Relaxed crystal structures

TbRu2CP (Cmcm), relaxed in r2SCAN:
{"group": "Cmcm", "cell": {"a": 3.792, "b": 10.945, "c": 7.031}, "sites": [["Tb", "4c", 0, 0.4558, 0.25], ["Ru", "8f", 0, 0.1658, 0.0534], ["C", "4a", 0, 0, 0], ["P", "4c", 0, 0.7307, 0.25]]}

TbRe2SiC (Cmcm), relaxed in r2SCAN:
{"group": "Cmcm", "cell": {"a": 3.941, "b": 10.84, "c": 7.261}, "sites": [["Tb", "4c", 0, 0.4577, 0.25], ["Re", "8f", 0, 0.174, 0.0614], ["C", "4a", 0, 0, 0], ["Si", "4c", 0, 0.735, 0.25]]}

TbOs2SiC (Cmcm), relaxed in r2SCAN:
{"group": "Cmcm", "cell": {"a": 3.87, "b": 11.063, "c": 7.092}, "sites": [["Tb", "4c", 0, 0.4515, 0.25], ["Os", "8f", 0, 0.1652, 0.0588], ["C", "4a", 0, 0, 0], ["Si", "4c", 0, 0.7308, 0.25]]}

TbW4C4 (I4/m), relaxed in r2SCAN:
{"group": "I4/m", "cell": {"a": 8.373, "c": 3.221}, "sites": [["Tb", "2a", 0, 0, 0], ["W", "8h", 0.1778, 0.3724, 0], ["C", "8h", 0.401, 0.2726, 0]]}

TbTa4C5 (R-3m), relaxed in r2SCAN:
{"group": "R-3m", "cell": {"a": 3.208, "c": 40.043}, "sites": [["Tb", "3a", 0, 0, 0], ["Ta", "6c", 0, 0, 0.4039], ["Ta", "6c", 0, 0, 0.1982], ["C", "6c", 0, 0, 0.2925], ["C", "6c", 0, 0, 0.1032], ["C", "3b", 0, 0, 0.5]]}

TbLuW2C3 (Cm), relaxed in r2SCAN:
{"group": "Cm", "cell": {"a": 11.702, "b": 3.295, "c": 5.665, "beta": 112.25}, "sites": [["Tb", "2a", 0.3905, 0, 0.182], ["Lu", "2a", 0.6107, 0, 0.8254], ["W", "2a", 0.1539, 0, 0.326], ["W", "2a", 0.8433, 0, 0.6724], ["C", "2a", 0.0006, 0, -0.0069], ["C", "2a", 0.2464, 0, 0.735], ["C", "2a", 0.7485, 0, 0.2638]]}

TbScW2C3 (Cm), relaxed in r2SCAN:
{"group": "Cm", "cell": {"a": 11.522, "b": 3.263, "c": 5.598, "beta": 111.33}, "sites": [["Tb", "2a", 0.3905, 0, 0.182], ["Sc", "2a", 0.6138, 0, 0.837], ["W", "2a", 0.1515, 0, 0.3256], ["W", "2a", 0.8422, 0, 0.6714], ["C", "2a", 0.0009, 0, 0.9864], ["C", "2a", 0.2423, 0, 0.7366], ["C", "2a", 0.7468, 0, 0.2605]]}
